Relaxed structures from a DFT study of these cases:
- Al on In's site with added H near the interface of amorphous Al2O3 on bixbyite In2O3(001)
- Al on In's site near the interface of amorphous Al2O3 on bixbyite In2O3(001)

They can include metastable forms and reference structures, such as a clean host or a free molecule. Learned potentials proposed many of the starting structures, and made any amorphous part.

A periodic cell (Al45HIn47O138, charge +1), relaxed in HSE06:
231
Lattice="10.1571 0 0 0 10.1571 0 0 0 26.5713" pbc="T T T"
O 9.585 3.225 0.012
O 6.44 3.988 0.191
O 1.948 4.504 0.277
O 3.865 9.498 0.38
In 2.677 7.788 0.955
In 7.868 2.693 1.131
In 0.079 4.961 1.083
In 0.211 9.845 1.087
In 7.605 7.761 1.154
In 5.29 0.582 1.26
In 2.709 2.792 1.251
In 5.351 5.439 1.273
O 9.309 1.245 2.129
O 1.184 6.434 2.155
O 6.311 9.1 2.155
O 4.19 4.053 2.256
O 3.999 6.803 2.34
O 1.707 9.174 2.443
O 8.74 4.136 2.505
O 6.786 6.349 2.547
O 9.065 8.671 2.495
O 3.665 1.348 2.586
O 6.498 1.734 2.65
O 1.374 3.628 2.702
In 7.819 0.13 3.338
In 2.644 5.252 3.312
In 9.976 2.677 3.689
In 0.473 7.763 3.656
In 5.504 7.777 3.67
In 4.915 2.689 3.774
In 2.666 0.156 4.012
In 7.786 5.224 4.074
O 9.097 6.814 4.822
O 4.006 8.746 4.782
O 8.744 1.278 4.898
O 1.346 1.694 4.852
O 6.441 3.674 4.862
O 3.647 4.147 4.92
O 1.728 6.363 4.889
O 6.771 9.209 4.887
O 1.238 9.107 5.245
O 4.13 1.359 5.336
O 9.198 4.024 5.293
O 6.308 6.456 5.253
In 0.14 0.49 6.233
In 2.666 2.72 6.221
In 5.204 4.914 6.228
In 0.153 5.596 6.218
In 2.679 7.782 6.216
In 7.727 7.794 6.217
In 5.256 9.992 6.25
In 7.793 2.676 6.261
O 1.24 4.047 7.223
O 4.106 6.459 7.213
O 9.054 9.208 7.195
O 6.466 1.286 7.324
O 8.715 6.387 7.549
O 1.696 1.285 7.588
O 6.792 4.112 7.552
O 1.317 6.839 7.642
O 3.677 9.211 7.555
O 4.007 3.679 7.667
O 6.506 8.877 7.739
O 9.037 1.589 7.755
Al 7.812 0.118 8.251
In 2.663 5.264 8.431
In 5.554 2.712 8.714
In 9.906 7.823 8.727
In 0.467 2.678 8.763
In 4.892 7.824 8.755
In 2.677 0.165 9.091
In 7.772 5.239 9.069
O 6.402 6.777 9.814
O 8.626 9.319 9.788
O 7.024 1.039 9.893
O 4.109 1.714 9.918
O 9.113 3.684 9.861
O 1.28 8.777 9.864
O 1.705 4.13 9.971
O 3.629 6.398 9.952
O 1.297 1.374 10.348
O 6.363 3.982 10.262
O 9.184 6.465 10.302
O 4.042 9.15 10.324
H 7.528 0.338 10.354
In 7.71 7.785 11.233
In 2.69 2.713 11.325
In 7.799 2.763 11.303
In 0.147 4.905 11.287
In 5.234 5.593 11.26
In 2.65 7.81 11.288
In 0.117 10.02 11.26
In 5.082 0.498 11.408
O 4.141 4.039 12.154
O 6.303 9.152 12.173
O 9.159 1.383 12.338
O 1.226 6.442 12.339
O 9.082 8.786 12.543
O 6.395 1.805 12.552
O 8.763 4.146 12.623
O 6.789 6.36 12.566
O 1.667 9.207 12.63
O 1.355 3.666 12.727
O 4.02 6.871 12.663
O 3.602 1.317 12.832
In 7.667 0.132 13.419
In 2.728 5.282 13.391
In 0.37 7.779 13.761
In 4.922 2.737 13.856
In 10.007 2.74 13.912
In 5.509 7.72 13.921
In 7.868 5.319 14.142
In 2.544 0.052 14.284
O 3.806 4.228 14.796
O 8.91 7.002 14.818
O 6.986 8.934 14.837
O 4.176 9.056 14.939
O 1.05 1.412 15.059
O 6.708 3.56 15.066
O 8.671 1.12 15.168
O 5.815 1.225 15.156
O 6.114 6.124 15.226
O 2.166 6.277 15.249
O 9.329 4.162 15.309
O 1.084 8.914 15.399
Al 7.251 1.995 15.778
Al 8.001 8.068 15.934
Al 4.785 0.13 16.06
Al 10.138 0.17 16.08
O 3.341 1.153 16.21
Al 6.035 4.729 16.254
Al 3.053 4.906 16.282
O 1.589 3.852 16.39
Al 1.922 2.08 16.715
Al 0.039 4.748 16.711
Al 1.664 7.248 16.682
O 9.134 9.059 16.903
O 4.63 4.084 17.108
O 0.088 6.482 17.163
O 7.065 7.59 17.339
O 7.465 4.864 17.385
O 0.646 1.061 17.515
O 7.295 2.055 17.54
O 2.834 6.087 17.644
O 5.579 9.891 17.557
O 1.455 8.473 18.006
O 9.761 3.918 18.303
O 2.454 2.774 18.446
Al 7.994 3.458 18.415
Al 7.597 6.313 18.394
Al 9.853 8.146 18.354
Al 4.174 3.2 18.561
Al 5.855 8.287 18.566
Al 6.5 0.809 18.71
O 4.139 7.984 18.95
Al 0.763 0.705 19.265
Al 1.1 3.586 19.344
Al 2.599 8.703 19.335
O 5.003 1.802 19.37
Al 3.355 6.209 19.399
O 6.215 6.589 19.388
O 8.905 6.956 19.438
O 6.818 9.404 19.582
O 9.738 9.543 19.591
O 6.932 3.906 19.718
O 4.292 4.561 19.656
O 2.459 0.254 19.753
O 7.71 1.445 20.028
O 0.305 2.192 20.158
O 1.885 4.879 20.241
O 2.118 7.324 20.301
Al 5.948 5.318 20.595
Al 8.237 9.838 20.649
Al 3.934 1.013 20.778
Al 6.497 2.57 20.92
O 4.294 6.268 21.207
Al 8.574 6.788 21.25
Al 3.698 4.24 21.418
O 3.103 2.478 21.51
Al 9.275 2.271 21.563
Al 1.675 6.165 21.637
O 5.538 1.235 21.737
O 7.316 5.682 21.73
O 5.457 3.952 21.79
O 7.902 8.378 21.792
O 3.743 9.508 21.784
O 9.186 0.54 22.009
O 10.063 6.125 21.997
O 7.767 2.95 22.107
Al 3.995 7.724 22.195
O 0.156 3.397 22.497
O 2.499 4.677 22.681
Al 1.833 2.867 22.818
O 2.412 7.352 22.867
O 1.502 0.985 22.962
Al 6.951 4.247 23.087
Al 2.947 0.01 23.215
Al 6.949 8.314 23.339
Al 0.012 0.093 23.406
Al 9.979 4.966 23.398
Al 5.737 1.206 23.483
O 5.232 7.74 23.486
O 0.13 8.592 23.974
O 6.907 10.039 23.986
O 4.119 0.937 24.139
O 6.172 2.743 24.181
O 8.45 4.702 24.165
O 6.141 5.398 24.187
O 7.962 7.42 24.447
Al 1.774 7.713 24.543
O 1.648 3.169 24.601
O 0.875 5.887 24.566
O 2.517 9.359 24.669
O 9.495 1.067 24.79
Al 4.841 6.363 24.902
Al 2.329 4.874 25.167
Al 7.515 5.843 25.241
O 4.111 4.598 25.309
Al 7.93 0.362 25.385
Al 9.466 7.806 25.411
O 3.148 6.826 25.473
Al 0.471 2.266 25.584
Al 5.268 3.279 25.59
Al 3.233 0.486 25.763
O 6.038 6.73 26.306
O 8.623 9.167 26.336
O 0.889 8.1 26.352
O 1.591 1.187 26.548
O 6.954 1.164 26.547
O 4.218 2.015 26.456
O 8.8 6.363 26.55

A periodic cell (Al45HIn47O138, charge +1), relaxed in HSE06:
231
Lattice="10.1571 0 0 0 10.1571 0 0 0 26.5713" pbc="T T T"
O 1.566 1.094 0.003
O 9.567 3.169 0.019
O 6.488 3.946 0.213
O 1.937 4.499 0.196
O 3.858 9.431 0.361
In 2.652 7.727 0.917
In 0.086 4.929 1.028
In 0.197 9.803 1.089
In 7.869 2.65 1.159
In 2.702 2.795 1.192
In 5.307 5.391 1.204
In 7.59 7.713 1.163
In 5.262 0.53 1.273
O 9.299 1.205 2.14
O 1.178 6.396 2.132
O 4.175 4.02 2.241
O 6.302 9.062 2.185
O 3.982 6.764 2.311
O 1.696 9.13 2.431
O 8.754 4.11 2.505
O 6.751 6.295 2.538
O 9.048 8.632 2.505
O 3.643 1.327 2.559
O 6.482 1.688 2.666
O 1.377 3.598 2.667
In 7.811 0.098 3.346
In 2.635 5.218 3.296
In 0.486 7.727 3.634
In 4.898 2.682 3.748
In 9.98 2.66 3.681
In 5.482 7.71 3.662
In 2.629 0.149 3.977
In 7.777 5.181 4.06
O 9.114 6.769 4.79
O 3.997 8.729 4.755
O 8.746 1.246 4.895
O 1.332 1.683 4.857
O 6.434 3.645 4.856
O 3.65 4.144 4.92
O 1.727 6.337 4.878
O 6.752 9.173 4.934
O 1.24 9.089 5.234
O 4.088 1.363 5.287
O 9.197 3.997 5.297
O 6.325 6.441 5.274
In 7.817 7.793 6.148
In 0.133 0.47 6.245
In 7.785 2.628 6.25
In 2.668 2.713 6.222
In 5.222 4.878 6.247
In 0.155 5.569 6.221
In 2.672 7.761 6.196
In 5.209 10.019 6.162
O 6.483 1.156 7.238
O 1.252 4.033 7.225
O 4.09 6.435 7.217
O 9.064 9.193 7.193
O 8.702 6.397 7.543
O 3.738 9.215 7.529
O 1.697 1.269 7.581
O 6.816 4.059 7.557
O 1.323 6.825 7.636
O 4.043 3.641 7.674
O 9.039 1.602 7.788
O 6.623 8.806 8.008
In 2.669 5.221 8.44
Al 7.818 0.269 8.45
H 7.003 8.141 8.61
In 9.927 7.845 8.726
In 0.475 2.682 8.777
In 5.618 2.664 8.762
In 4.731 7.781 8.804
In 2.68 0.19 9.103
In 7.774 5.242 9.076
O 6.912 1.247 9.81
O 6.41 6.861 9.765
O 8.663 9.351 9.793
O 4.056 1.732 9.917
O 9.129 3.711 9.856
O 1.308 8.785 9.858
O 1.704 4.13 9.984
O 3.601 6.376 9.988
O 1.278 1.386 10.349
O 6.374 4.078 10.284
O 9.176 6.492 10.299
O 4.038 9.163 10.323
In 7.808 2.719 11.242
In 0.089 10.039 11.249
In 5.216 0.542 11.284
In 0.141 4.923 11.3
In 5.252 5.613 11.286
In 2.641 7.843 11.326
In 7.719 7.835 11.251
In 2.689 2.706 11.35
O 4.135 4.062 12.168
O 6.291 9.163 12.184
O 9.179 1.405 12.354
O 1.224 6.462 12.354
O 6.415 1.831 12.554
O 8.759 4.148 12.62
O 6.8 6.395 12.562
O 9.084 8.806 12.564
O 1.653 9.24 12.63
O 1.365 3.691 12.747
O 4.022 6.896 12.674
O 3.624 1.338 12.823
In 7.668 0.17 13.405
In 2.733 5.298 13.408
In 4.932 2.765 13.824
In 0.375 7.806 13.777
In 9.998 2.769 13.916
In 5.503 7.768 13.92
In 7.883 5.336 14.139
In 2.541 0.11 14.263
O 3.885 4.308 14.82
O 8.922 7.015 14.841
O 6.986 8.973 14.825
O 6.729 3.596 15.049
O 4.164 9.11 14.954
O 5.817 1.284 15.144
O 1.06 1.463 15.081
O 8.676 1.149 15.17
O 6.133 6.169 15.227
O 9.362 4.195 15.34
O 2.161 6.308 15.256
O 1.092 8.963 15.391
Al 7.262 2.033 15.774
Al 7.991 8.096 15.913
Al 4.771 0.212 16.041
Al 10.141 0.204 16.081
Al 6.008 4.744 16.22
O 3.34 1.22 16.255
Al 3.098 4.965 16.299
O 1.634 3.915 16.432
Al 1.911 2.131 16.75
Al 0.072 4.786 16.746
Al 1.717 7.304 16.685
O 9.124 9.079 16.887
O 4.64 4.104 17.149
O 0.158 6.517 17.215
O 7.036 7.641 17.321
O 7.455 4.892 17.362
O 0.621 1.105 17.53
O 7.322 2.107 17.537
O 5.632 9.996 17.502
O 3.012 6.221 17.614
O 1.432 8.551 17.973
Al 9.829 8.142 18.316
Al 8.004 3.514 18.415
O 9.78 3.975 18.36
Al 7.46 6.327 18.372
O 2.418 2.823 18.511
Al 5.862 8.436 18.46
Al 4.144 3.239 18.6
Al 6.514 0.88 18.701
O 4.176 8.213 18.917
O 5.956 6.517 19.23
Al 0.724 0.719 19.273
Al 3.776 6.418 19.312
Al 2.571 8.757 19.285
O 4.989 1.829 19.378
O 8.772 6.977 19.405
Al 1.087 3.593 19.465
O 6.822 9.437 19.547
O 9.72 9.528 19.598
O 6.899 3.931 19.702
O 4.204 4.591 19.714
O 2.417 0.276 19.77
O 7.687 1.465 20.026
O 2.192 7.263 20.12
O 0.259 2.184 20.193
O 1.813 4.727 20.613
Al 5.897 5.3 20.602
Al 8.212 9.873 20.644
Al 3.925 1.013 20.779
Al 6.487 2.581 20.918
O 4.375 6.367 21.187
Al 8.502 6.833 21.222
O 3.079 2.431 21.528
Al 3.616 4.215 21.492
Al 1.566 6.311 21.455
Al 9.3 2.29 21.632
O 5.54 1.23 21.738
O 7.259 5.727 21.682
O 5.435 3.946 21.787
O 7.847 8.413 21.783
O 3.727 9.499 21.779
O 10.004 6.184 21.939
O 9.15 0.55 22.027
O 7.774 2.99 22.09
Al 3.999 7.736 22.22
O 0.203 3.404 22.565
O 2.362 7.308 22.756
Al 1.879 2.81 22.917
O 1.465 0.942 22.959
Al 6.908 4.238 23.086
O 2.778 4.471 23.058
Al 2.922 10.155 23.201
Al 6.918 8.325 23.344
Al 10.138 0.059 23.408
Al 9.953 4.995 23.355
Al 5.706 1.197 23.486
O 5.21 7.756 23.521
O 0.114 8.553 23.952
O 6.876 10.036 23.999
O 4.086 0.919 24.134
O 8.423 4.723 24.119
O 6.154 2.734 24.183
O 6.112 5.401 24.168
O 7.947 7.423 24.43
O 0.883 5.848 24.496
Al 1.752 7.642 24.484
O 2.514 9.294 24.629
O 1.669 3.012 24.689
O 9.465 1.014 24.802
Al 4.842 6.358 24.919
Al 2.399 4.77 25.029
Al 7.502 5.845 25.218
Al 7.899 0.329 25.403
O 3.143 6.789 25.38
Al 9.451 7.79 25.406
O 4.194 4.6 25.538
Al 0.444 2.183 25.619
Al 5.303 3.221 25.644
Al 3.211 0.423 25.755
O 6.057 6.727 26.301
O 0.877 8.056 26.329
O 8.604 9.135 26.348
O 4.214 1.953 26.455
O 8.795 6.338 26.524
O 6.923 1.136 26.56

A periodic cell (Al45HIn47O138, charge +2, net moment 1 μB), relaxed in HSE06:
231
Lattice="10.1571 0 0 0 10.1571 0 0 0 26.5713" pbc="T T T"
O 1.574 1.087 0.022
O 9.581 3.157 0.016
O 6.498 3.942 0.226
O 1.942 4.506 0.204
O 3.849 9.44 0.398
In 2.656 7.703 0.888
In 0.074 4.938 0.992
In 7.583 7.711 1.138
In 0.181 9.782 1.055
In 7.886 2.648 1.152
In 2.696 2.792 1.188
In 5.303 5.403 1.177
In 5.28 0.529 1.28
O 9.321 1.192 2.145
O 1.161 6.373 2.133
O 4.17 4.032 2.213
O 6.312 9.068 2.168
O 3.978 6.775 2.32
O 1.668 9.081 2.394
O 8.774 4.112 2.5
O 6.747 6.297 2.52
O 9.043 8.619 2.482
O 3.692 1.318 2.681
O 6.511 1.7 2.661
O 1.407 3.568 2.683
In 7.835 0.094 3.345
In 2.629 5.224 3.28
In 0.441 7.694 3.621
In 5.488 7.74 3.639
In 4.955 2.747 3.687
In 10 2.651 3.668
In 2.557 0.063 3.891
In 7.79 5.206 4.037
O 1.433 1.647 4.845
O 9.084 6.786 4.823
O 4.002 8.827 4.76
O 8.79 1.258 4.904
O 6.452 3.669 4.864
O 3.656 4.13 4.896
O 1.736 6.348 4.872
O 6.796 9.168 4.891
O 6.297 6.461 5.241
O 1.199 9.075 5.218
O 9.23 4.007 5.272
O 4.415 1.544 5.555
H 5.049 1.991 6.137
In 2.605 2.789 6.216
In 5.214 4.926 6.229
In 0.152 5.592 6.208
In 2.667 7.78 6.199
In 7.747 7.776 6.234
In 0.149 0.472 6.257
In 7.839 2.688 6.263
In 5.299 9.842 6.27
O 1.233 4.068 7.234
O 4.105 6.47 7.203
O 6.449 1.294 7.277
O 9.062 9.203 7.272
O 8.726 6.375 7.548
O 3.661 9.209 7.536
O 1.702 1.309 7.571
O 4.026 3.675 7.648
O 6.805 4.117 7.552
O 1.329 6.835 7.625
O 9.044 1.613 7.751
O 6.51 8.857 7.76
Al 7.783 0.188 8.318
In 2.68 5.276 8.446
In 9.938 7.807 8.71
In 0.468 2.703 8.782
In 5.588 2.728 8.752
In 4.873 7.824 8.781
In 2.676 0.195 9.089
In 7.767 5.263 9.09
O 7.029 1.055 9.841
O 6.399 6.798 9.83
O 1.229 8.823 9.844
O 8.528 9.513 9.848
O 4.116 1.736 9.908
O 9.128 3.734 9.865
O 1.708 4.162 9.974
O 3.621 6.425 9.963
O 1.307 1.413 10.336
O 6.383 4.005 10.279
O 9.177 6.548 10.296
O 4.027 9.173 10.302
In 2.7 2.743 11.341
In 7.837 2.733 11.281
In 0.151 4.955 11.309
In 5.242 5.619 11.296
In 2.644 7.847 11.308
In 7.668 7.837 11.26
In 0.114 10.085 11.282
In 5.141 0.513 11.361
O 4.147 4.071 12.164
O 6.255 9.15 12.214
O 9.193 1.431 12.371
O 1.22 6.489 12.373
O 6.414 1.821 12.53
O 9.06 8.828 12.524
O 8.767 4.18 12.622
O 6.791 6.386 12.585
O 1.674 9.265 12.58
O 1.372 3.725 12.731
O 4.012 6.895 12.677
O 3.615 1.351 12.809
In 7.656 0.168 13.415
In 2.731 5.321 13.438
In 4.94 2.768 13.827
In 0.344 7.853 13.761
In 10.015 2.809 13.924
In 5.483 7.759 13.952
In 7.878 5.35 14.157
In 2.51 0.138 14.27
O 3.848 4.254 14.812
O 8.926 7.023 14.847
O 6.987 8.964 14.832
O 4.149 9.124 14.934
O 5.82 1.274 15.126
O 1.064 1.557 15.097
O 6.731 3.592 15.051
O 8.665 1.155 15.167
O 6.106 6.146 15.246
O 9.352 4.205 15.348
O 2.24 6.314 15.325
O 0.983 9.125 15.255
Al 7.255 2.029 15.777
Al 8.005 8.107 15.924
Al 4.766 0.209 16.032
Al 10.108 0.248 16.064
O 3.339 1.218 16.248
Al 6.042 4.73 16.252
Al 3.133 4.905 16.319
O 1.632 3.92 16.458
Al 1.909 2.132 16.749
Al 0.055 4.748 16.773
Al 1.778 7.129 16.835
O 9.132 9.084 16.899
O 4.665 4.066 17.15
O 0.162 6.471 17.247
O 7.047 7.621 17.32
O 7.482 4.875 17.383
O 0.625 1.1 17.532
O 7.32 2.099 17.537
O 5.637 9.988 17.49
O 3.038 6.114 17.696
O 1.467 8.506 17.936
Al 9.841 8.152 18.31
Al 8.015 3.483 18.44
O 9.787 3.943 18.384
Al 7.479 6.319 18.383
Al 5.876 8.43 18.445
O 2.433 2.812 18.521
Al 4.159 3.219 18.617
Al 6.52 0.868 18.697
O 4.193 8.187 18.899
O 5.967 6.489 19.235
Al 0.745 0.722 19.276
Al 2.592 8.744 19.268
O 5 1.805 19.384
Al 3.826 6.396 19.352
O 8.786 6.981 19.409
Al 1.11 3.584 19.482
O 6.839 9.425 19.535
O 9.752 9.52 19.596
O 6.91 3.909 19.718
O 4.235 4.561 19.742
O 2.436 0.259 19.76
O 7.703 1.454 20.018
O 2.216 7.265 20.127
O 0.286 2.175 20.213
O 1.836 4.719 20.634
Al 5.923 5.273 20.614
Al 8.231 9.864 20.635
Al 3.939 0.997 20.782
Al 6.508 2.559 20.93
O 4.4 6.357 21.2
Al 8.515 6.828 21.223
Al 1.576 6.311 21.449
O 3.096 2.412 21.541
Al 3.64 4.194 21.513
Al 9.326 2.28 21.648
O 5.554 1.214 21.747
O 7.281 5.714 21.69
O 5.459 3.928 21.81
O 7.856 8.409 21.777
O 3.74 9.492 21.791
O 10.018 6.178 21.941
O 9.167 0.536 22.025
O 7.795 2.969 22.103
Al 4.01 7.729 22.221
O 0.226 3.393 22.584
O 2.378 7.29 22.761
Al 1.901 2.795 22.932
O 1.48 0.931 22.973
Al 6.923 4.22 23.091
O 2.814 4.444 23.087
Al 2.938 10.148 23.214
Al 6.928 8.32 23.335
Al 10.151 0.044 23.404
Al 9.965 4.988 23.353
Al 5.713 1.188 23.493
O 5.22 7.746 23.526
O 0.13 8.538 23.944
O 6.882 10.026 24
O 8.436 4.712 24.122
O 4.097 0.913 24.158
O 6.167 2.719 24.2
O 6.119 5.383 24.174
O 7.956 7.412 24.416
O 0.899 5.834 24.498
Al 1.761 7.629 24.478
O 2.526 9.282 24.641
O 1.694 2.992 24.709
O 9.479 0.998 24.804
Al 4.856 6.363 24.907
Al 2.414 4.753 25.031
Al 7.512 5.838 25.205
Al 7.904 0.326 25.395
O 3.157 6.789 25.388
Al 9.457 7.777 25.388
Al 0.455 2.168 25.616
O 4.208 4.598 25.568
Al 5.317 3.216 25.656
Al 3.216 0.412 25.767
O 6.066 6.738 26.291
O 0.876 8.039 26.323
O 8.607 9.124 26.331
O 4.221 1.947 26.494
O 8.799 6.329 26.512
O 6.937 1.129 26.564

A periodic cell (Al45HIn47O138, charge +2, net moment 1 μB), relaxed in HSE06:
231
Lattice="10.1571 0 0 0 10.1571 0 0 0 26.5713" pbc="T T T"
O 1.572 1.09 0.022
O 9.579 3.159 0.016
O 6.496 3.945 0.225
O 1.94 4.507 0.203
O 3.848 9.443 0.397
In 2.655 7.705 0.887
In 0.073 4.94 0.992
In 7.582 7.713 1.14
In 0.179 9.785 1.056
In 7.884 2.65 1.151
In 2.694 2.795 1.189
In 5.302 5.405 1.178
In 5.279 0.532 1.278
O 9.318 1.195 2.145
O 1.16 6.375 2.132
O 4.168 4.035 2.214
O 6.31 9.071 2.167
O 3.975 6.778 2.32
O 1.667 9.083 2.391
O 8.771 4.113 2.5
O 6.745 6.299 2.52
O 9.041 8.622 2.483
O 3.691 1.321 2.681
O 6.509 1.704 2.659
O 1.403 3.571 2.683
In 7.832 0.098 3.345
In 2.626 5.228 3.281
In 0.439 7.695 3.621
In 5.484 7.745 3.638
In 4.954 2.748 3.687
In 9.995 2.656 3.67
In 2.557 0.063 3.889
In 7.785 5.204 4.038
O 1.43 1.65 4.841
O 9.081 6.784 4.817
O 4 8.831 4.763
O 8.783 1.266 4.904
O 6.448 3.667 4.869
O 3.652 4.131 4.895
O 1.732 6.35 4.874
O 6.79 9.175 4.891
O 6.293 6.464 5.236
O 1.202 9.079 5.211
O 9.224 4.009 5.279
O 4.419 1.547 5.56
H 5.05 2.002 6.14
In 0.151 0.475 6.248
In 2.598 2.794 6.214
In 5.207 4.934 6.223
In 0.145 5.6 6.214
In 2.661 7.785 6.202
In 7.746 7.774 6.224
In 7.837 2.687 6.276
In 5.301 9.848 6.278
O 1.225 4.071 7.236
O 4.099 6.474 7.202
O 9.062 9.204 7.233
O 6.441 1.303 7.314
O 3.667 9.209 7.539
O 1.707 1.309 7.569
O 4.01 3.688 7.644
O 6.798 4.126 7.551
O 8.722 6.383 7.551
O 1.317 6.846 7.628
O 9.049 1.6 7.753
O 6.518 8.851 7.757
Al 7.816 0.139 8.319
In 2.665 5.289 8.445
In 5.561 2.756 8.744
In 9.919 7.828 8.728
In 0.469 2.696 8.782
In 4.877 7.821 8.781
In 2.68 0.189 9.088
In 7.774 5.259 9.089
O 7.049 1.009 9.823
O 6.4 6.79 9.827
O 1.259 8.811 9.843
O 8.585 9.42 9.822
O 4.127 1.732 9.913
O 9.125 3.718 9.867
O 1.709 4.158 9.974
O 3.625 6.42 9.963
O 1.312 1.406 10.335
O 6.384 3.994 10.278
O 9.182 6.519 10.302
O 4.035 9.169 10.305
In 7.681 7.84 11.245
In 2.698 2.743 11.34
In 7.841 2.748 11.296
In 0.155 4.951 11.309
In 5.246 5.62 11.296
In 2.645 7.844 11.306
In 0.108 10.068 11.263
In 5.115 0.503 11.387
O 4.149 4.069 12.163
O 6.263 9.15 12.21
O 9.192 1.425 12.36
O 1.224 6.485 12.376
O 6.412 1.816 12.519
O 9.063 8.824 12.53
O 8.772 4.178 12.629
O 6.798 6.388 12.58
O 1.673 9.262 12.581
O 1.373 3.721 12.733
O 4.016 6.894 12.676
O 3.612 1.352 12.814
In 7.664 0.163 13.41
In 2.733 5.322 13.438
In 4.942 2.771 13.827
In 0.348 7.851 13.762
In 10.017 2.804 13.925
In 5.49 7.758 13.947
In 7.881 5.354 14.158
In 2.508 0.132 14.272
O 3.85 4.256 14.812
O 6.988 8.965 14.833
O 8.93 7.024 14.85
O 4.153 9.125 14.927
O 6.732 3.593 15.048
O 5.821 1.276 15.121
O 1.065 1.552 15.097
O 8.668 1.156 15.163
O 6.109 6.146 15.243
O 9.353 4.204 15.348
O 2.239 6.315 15.325
O 0.988 9.118 15.263
Al 7.256 2.03 15.774
Al 8.006 8.108 15.925
Al 4.769 0.209 16.028
Al 10.111 0.246 16.066
O 3.34 1.217 16.247
Al 6.042 4.73 16.25
Al 3.132 4.908 16.319
O 1.633 3.919 16.457
Al 1.912 2.131 16.75
Al 0.056 4.748 16.772
Al 1.776 7.134 16.833
O 9.131 9.086 16.901
O 4.665 4.067 17.149
O 0.162 6.471 17.248
O 7.046 7.621 17.319
O 7.482 4.875 17.382
O 0.626 1.1 17.533
O 7.32 2.099 17.535
O 5.638 9.989 17.487
O 3.038 6.117 17.694
O 1.466 8.507 17.938
Al 9.841 8.152 18.312
Al 8.015 3.484 18.439
O 9.787 3.944 18.383
Al 7.478 6.319 18.383
Al 5.876 8.431 18.444
O 2.434 2.813 18.52
Al 4.16 3.221 18.616
Al 6.52 0.869 18.695
O 4.192 8.189 18.899
O 5.966 6.49 19.234
Al 0.744 0.722 19.277
Al 2.592 8.745 19.269
O 5 1.806 19.383
Al 3.826 6.398 19.351
O 8.785 6.982 19.409
Al 1.11 3.585 19.481
O 6.838 9.427 19.534
O 9.752 9.521 19.597
O 6.91 3.911 19.717
O 4.234 4.562 19.741
O 2.435 0.261 19.76
O 7.702 1.456 20.017
O 2.217 7.266 20.128
O 0.285 2.176 20.213
O 1.836 4.721 20.633
Al 5.922 5.275 20.614
Al 8.229 9.866 20.635
Al 3.938 0.998 20.782
Al 6.507 2.561 20.929
O 4.4 6.358 21.199
Al 8.514 6.83 21.224
O 3.096 2.414 21.541
Al 3.639 4.195 21.512
Al 1.575 6.312 21.45
Al 9.326 2.281 21.648
O 5.554 1.215 21.746
O 7.28 5.715 21.689
O 5.458 3.929 21.809
O 7.855 8.41 21.777
O 3.739 9.493 21.791
O 10.017 6.179 21.941
O 9.165 0.538 22.025
O 7.794 2.97 22.102
Al 4.009 7.73 22.22
O 0.224 3.395 22.583
O 2.377 7.292 22.761
Al 1.9 2.797 22.931
O 1.478 0.933 22.971
Al 6.921 4.222 23.091
O 2.812 4.446 23.086
Al 2.936 10.15 23.213
Al 6.926 8.322 23.335
Al 10.15 0.046 23.404
Al 9.963 4.99 23.353
Al 5.712 1.19 23.493
O 5.218 7.748 23.525
O 0.128 8.54 23.943
O 6.881 10.028 23.999
O 8.435 4.714 24.122
O 4.095 0.916 24.157
O 6.166 2.721 24.199
O 6.117 5.385 24.173
O 7.954 7.414 24.416
O 0.898 5.836 24.498
Al 1.76 7.631 24.478
O 2.524 9.285 24.641
O 1.693 2.994 24.707
O 9.478 1 24.803
Al 4.854 6.365 24.907
Al 2.412 4.754 25.03
Al 7.511 5.84 25.205
Al 7.903 0.328 25.394
O 3.156 6.792 25.389
Al 9.456 7.779 25.388
Al 0.453 2.17 25.616
O 4.205 4.601 25.566
Al 5.315 3.219 25.655
Al 3.214 0.415 25.767
O 6.064 6.74 26.291
O 0.874 8.041 26.322
O 8.605 9.126 26.332
O 4.219 1.95 26.493
O 8.798 6.331 26.512
O 6.936 1.131 26.563
